Relaxed structures: R-3m RbTmS2(0001) on P-3m1 MgI2(0001)

2 cells of RbTmS2(0001) on 2 of MgI2(0001), with [11-20] along [11-20]; the film is strained by +4.4% and +4.4% in the plane and −3.6% along its normal. The learned potential PET-MAD placed the film on the substrate, for up to three pairs of terminations. DFT then relaxed up to 6 Å on each side of the interface, with the rest of the substrate held and the rest of the film rigid, and the same atoms of each slab alone.

The interface (12 I, 6 Mg, 6 Rb, 12 S and 6 Tm atoms), relaxed in r2SCAN+rVV10:
42
Lattice="4.1553 0 0 0 7.1972 0 0 0 56" pbc="T T F"
I 2.075 1.196 7.196
I 4.152 4.794 7.196
Mg 2.073 3.593 8.85
Mg 4.15 7.192 8.85
I 4.151 2.395 10.511
I 2.073 5.993 10.511
I 2.078 1.2 14.031
I 0 4.798 14.031
Mg 0 0 15.697
Mg 2.078 3.599 15.697
I 0 2.399 17.362
I 2.078 5.998 17.362
I 2.087 1.184 20.875
I 0.009 4.79 20.858
Mg 2.087 3.597 22.515
Mg 0.01 7.174 22.551
I 0.01 2.401 24.197
I 2.087 5.97 24.215
Rb 2.093 1.187 27.254
S 0.016 2.395 29.206
S 2.094 6.004 29.223
Tm 2.094 3.634 30.573
Tm 0.016 7.168 30.619
S 2.094 1.215 31.978
S 0.016 4.784 31.981
Rb 0.016 2.399 34.29
Rb 2.094 5.997 34.29
S 0.015 0.001 36.579
S 2.093 3.6 36.579
Tm 2.094 1.199 37.957
Tm 0.016 4.798 37.957
S 0.016 2.399 39.336
S 2.094 5.998 39.336
Rb 0.016 0 41.624
Rb 2.094 3.598 41.624
S 2.091 1.181 43.908
S 0.014 4.818 43.909
Tm 0.014 2.426 45.319
Tm 2.092 5.976 45.378
S 0.015 0.018 46.79
S 2.094 3.585 46.753
Rb 2.093 1.234 48.797

The strained slab of R-3m RbTmS2(0001) alone (6 Rb, 12 S and 6 Tm atoms), relaxed in r2SCAN+rVV10:
24
Lattice="4.1553 0 0 0 7.1972 0 0 0 35.84" pbc="T T F"
Rb 2.095 1.167 7.19
S 0.017 2.381 9.154
S 2.095 6.002 9.189
Tm 2.095 3.625 10.529
Tm 0.017 7.162 10.58
S 2.095 1.212 11.941
S 0.017 4.774 11.939
Rb 0.017 2.394 14.254
Rb 2.094 5.992 14.254
S 2.094 3.595 16.543
S 0.016 7.194 16.543
Tm 2.094 1.194 17.922
Tm 0.017 4.793 17.922
S 0.017 2.394 19.3
S 2.094 5.993 19.3
Rb 2.094 3.593 21.588
Rb 0.017 7.192 21.588
S 2.092 1.176 23.872
S 0.015 4.813 23.874
Tm 0.014 2.421 25.284
Tm 2.092 5.971 25.342
S 2.095 3.58 26.718
S 0.016 0.013 26.755
Rb 2.094 1.229 28.762
